Relaxed surfaces of LaAsTe (Pnma)

Miller indices refer to the conventional cell with roughly a = 7.8 Å, b = 4.2 Å, c = 10.3 Å. A slab's termination, or an adsorbate's site, needn't be the most stable one. Unless it was free, the lattice is the bulk crystal's, which may come from another functional.

A (101) slab (8 As, 8 La and 8 Te atoms), relaxed in r2SCAN+rVV10:
24
Lattice="4.1789 0 0 0 13.0155 0 0 0 27.4576" pbc="T T F"
Te 3.134 6.594 7.724
La 1.045 4.231 8.164
Te 1.045 1.167 8.946
As 3.134 10.534 9.775
La 1.045 7.985 9.878
As 3.134 3.339 10.295
As 1.045 4.862 10.993
La 3.134 0.241 11.249
As 1.045 10.696 11.361
Te 3.134 7.317 12.225
La 3.134 4.134 13.318
Te 1.045 1.662 13.373
La 1.045 8.882 14.14
Te 3.134 11.354 14.084
Te 1.045 5.699 15.233
As 3.134 2.32 16.096
La 1.045 12.775 16.208
As 3.134 8.154 16.465
As 1.045 9.677 17.162
La 3.134 5.03 17.579
As 1.045 2.482 17.683
Te 3.134 11.848 18.511
La 3.134 8.785 19.294
Te 1.045 6.421 19.733

A (210) slab (16 As, 16 La and 16 Te atoms), relaxed in r2SCAN+rVV10:
48
Lattice="10.343 0 0 0 11.5011 0 0 0 25.381" pbc="T T F"
Te 6.802 2.998 8.023
Te 8.712 8.748 8.023
La 8.771 0.477 8.087
La 6.743 6.228 8.087
Te 3.623 5.452 8.421
Te 1.548 11.203 8.421
As 0.387 3.12 8.526
As 4.784 8.871 8.526
As 9.928 5.429 8.724
As 5.587 11.179 8.724
La 3.615 2.202 8.884
La 1.557 7.952 8.884
La 8.681 3.515 10.787
La 6.833 9.266 10.787
As 4.801 0.327 11.09
As 0.37 6.077 11.09
Te 8.776 0.303 11.177
Te 6.738 6.054 11.177
Te 1.58 2.746 11.336
Te 3.592 8.496 11.336
As 5.578 2.729 11.464
As 9.936 8.479 11.464
La 3.579 5.272 11.689
La 1.593 11.023 11.689
La 6.764 0.801 13.692
La 8.75 6.552 13.692
As 4.765 3.345 13.917
As 0.407 9.095 13.917
Te 8.763 3.328 14.045
Te 6.751 9.078 14.045
Te 3.605 0.02 14.204
Te 1.567 5.77 14.204
As 5.542 5.747 14.291
As 9.973 11.497 14.291
La 1.662 2.558 14.594
La 3.51 8.309 14.594
La 6.728 3.872 16.497
La 8.786 9.622 16.497
As 0.415 0.645 16.657
As 4.756 6.395 16.657
As 9.956 2.953 16.855
As 5.559 8.704 16.855
Te 6.72 0.621 16.96
Te 8.795 6.372 16.96
La 1.572 5.596 17.294
La 3.6 11.347 17.294
Te 3.541 3.076 17.358
Te 1.631 8.826 17.358

A (111) slab (12 As, 12 La and 12 Te atoms), relaxed in r2SCAN+rVV10:
36
Lattice="8.9379 0 0 1.9538 10.9829 0 0 0 25.2165" pbc="T T F"
Te 4.6 10.306 7.862
As 5.039 0.459 8.122
As 1.897 6.871 8.28
La 8.524 5.005 8.643
La 9.785 9.892 8.792
Te 5.385 4.445 8.95
Te 7.475 7.877 9.146
La 3.125 2.208 9.577
La 4.417 7.566 9.76
Te 8.808 1.937 9.87
As 2.088 5.406 10.239
As 5.506 0.453 10.559
As 5.301 10.37 11.337
Te 2.096 9.085 11.544
As 8.827 5.709 11.669
La 6.514 3.388 11.84
La 7.864 8.751 12.269
Te 3.388 3.222 12.616
Te 5.55 6.518 12.6
La 1.074 0.99 12.948
La 2.424 6.353 13.377
As 9.049 4.031 13.548
Te 6.842 0.656 13.672
As 5.591 10.353 13.88
As 3.432 9.288 14.657
As 6.85 4.334 14.978
Te 9.068 7.804 15.346
La 4.521 2.174 15.456
La 5.813 7.532 15.64
Te 1.463 1.863 16.071
Te 3.553 5.295 16.266
La 10.045 10.831 16.424
La 9.352 4.735 16.574
As 7.041 2.869 16.937
As 3.899 9.282 17.095
Te 6.291 10.418 17.354

A (102) slab (12 As, 12 La and 12 Te atoms), relaxed in r2SCAN+rVV10 with the first 12 atoms held:
36
Lattice="4.1789 0 0 0 18.8858 0 0 0 28.2073" pbc="T T F"
As 3.134 8.644 12.147
As 1.045 10.242 12.241
Te 3.134 12.995 12.655
Te 3.134 17.424 13.101
As 3.134 2.943 13.644
La 1.045 15.108 13.974
La 3.134 6.018 14.205
La 1.045 0.593 14.51
La 3.134 10.389 14.741
As 1.045 3.668 15.071
Te 1.045 8.073 15.613
Te 1.045 12.502 16.06
As 1.045 3.305 7.791
As 3.134 1.855 7.98
Te 3.134 6.4 8.282
Te 3.134 10.865 8.735
As 3.134 15.386 9.222
La 1.045 8.453 9.588
La 3.134 18.352 9.999
La 1.045 12.818 10.157
La 3.134 3.935 10.32
As 1.045 15.943 10.678
Te 1.045 1.564 11.343
Te 1.045 5.952 11.798
As 3.134 15.323 16.462
As 1.045 16.891 16.538
Te 3.134 0.746 16.913
As 3.134 9.866 18.146
La 1.045 2.67 18.272
Te 3.134 5.157 18.493
La 3.134 12.878 18.566
La 1.045 7.578 18.682
La 3.134 17.167 19.097
As 1.045 10.391 19.54
Te 1.045 14.821 20.026
Te 1.045 0.393 20.342

A (112) slab (16 As, 16 La and 16 Te atoms), relaxed in r2SCAN+rVV10:
48
Lattice="8.9379 0 0 3.9076 12.7107 0 0 0 26.6933" pbc="T T F"
La 3.342 9.343 8.068
Te 9.151 9.163 8.206
As 5.299 11.546 8.309
La 7.011 6.774 8.402
Te 3.828 6.296 8.511
As 9.261 4.996 8.629
Te 4.175 2.152 8.8
As 7.293 3.654 9.132
Te 11.822 12.455 9.058
La 1.059 2.191 9.458
As 5.852 9.616 9.771
La 8.228 11.936 9.844
La 10.402 7.159 10.747
La 4.952 4.532 11.1
As 3.687 9.523 11.15
Te 7.216 6.919 11.49
As 7.458 2.834 11.606
Te 1.882 4.15 11.836
Te 2.096 0.2 11.916
As 5.315 1.487 12.043
Te 9.532 10.132 12.245
La 11.779 12.48 12.436
As 4.013 7.444 12.64
La 6.333 9.823 12.895
La 8.466 5.034 13.798
As 10.786 7.414 14.054
La 3.021 2.377 14.257
Te 5.267 4.726 14.449
As 5.576 0.66 14.651
Te 8.795 1.947 14.777
Te 3.979 10.708 14.858
As 7.342 12.024 15.088
Te 7.583 7.939 15.203
As 2.174 5.335 15.543
La 9.847 10.326 15.593
La 4.397 7.699 15.946
La 6.571 2.922 16.849
As 8.948 5.242 16.922
La 4.803 12.667 17.235
Te 2.977 2.403 17.636
As 7.506 11.204 17.561
Te 10.624 12.706 17.893
As 5.538 9.861 18.065
Te 10.971 8.562 18.182
La 7.788 8.084 18.292
As 9.5 3.312 18.385
Te 5.648 5.695 18.487
La 2.519 5.514 18.625

A (102) slab (24 As, 24 La and 24 Te atoms), relaxed in r2SCAN+rVV10 with the first 28 atoms held:
72
Lattice="4.1789 0 0 0 37.7716 0 0 0 28.7148" pbc="T T F"
As 3.134 8.644 12.147
As 3.134 27.529 12.147
As 1.045 10.242 12.241
As 1.045 29.128 12.241
Te 3.134 12.995 12.655
Te 3.134 31.881 12.655
Te 3.134 17.424 13.101
Te 3.134 36.31 13.101
As 3.134 2.943 13.644
As 3.134 21.828 13.644
La 1.045 15.108 13.974
La 1.045 33.994 13.974
La 3.134 6.018 14.205
La 3.134 24.904 14.205
La 1.045 0.593 14.51
La 1.045 19.479 14.51
La 3.134 10.389 14.741
La 3.134 29.275 14.741
As 1.045 3.668 15.071
As 1.045 22.554 15.071
Te 1.045 8.073 15.613
Te 1.045 26.958 15.613
Te 1.045 12.502 16.06
Te 1.045 31.387 16.06
As 3.134 15.254 16.474
As 3.134 34.14 16.474
As 1.045 16.853 16.568
As 1.045 35.739 16.568
As 1.045 3.287 7.785
As 3.134 1.846 7.937
Te 3.134 6.297 8.265
Te 3.134 25.195 8.376
Te 3.134 10.731 8.673
Te 3.134 29.705 8.728
As 3.134 15.162 9.187
As 3.134 34.211 9.219
La 1.045 8.36 9.59
La 1.045 27.333 9.608
La 3.134 17.963 10.033
La 3.134 37.192 9.972
La 1.045 12.65 10.132
La 1.045 31.698 10.154
Te 1.045 20.405 10.295
La 3.134 3.871 10.375
La 3.134 22.902 10.419
As 1.045 15.677 10.581
As 1.045 34.788 10.67
Te 1.045 1.468 11.286
Te 1.045 5.905 11.78
Te 1.045 24.826 11.803
Te 3.134 0.706 16.935
Te 3.134 19.556 16.912
Te 3.134 5.143 17.429
As 3.134 9.594 18.045
As 3.134 28.706 18.134
La 1.045 2.74 18.34
La 1.045 21.48 18.296
Te 3.134 23.978 18.42
La 3.134 12.684 18.561
La 3.134 31.732 18.583
La 1.045 7.19 18.743
La 1.045 26.42 18.682
La 3.134 17.049 19.107
La 3.134 36.022 19.124
As 1.045 10.171 19.496
As 1.045 29.221 19.528
Te 1.045 14.677 19.987
Te 1.045 33.651 20.042
Te 1.045 19.187 20.339
Te 1.045 0.313 20.45
As 1.045 4.765 20.778
As 3.134 3.323 20.93
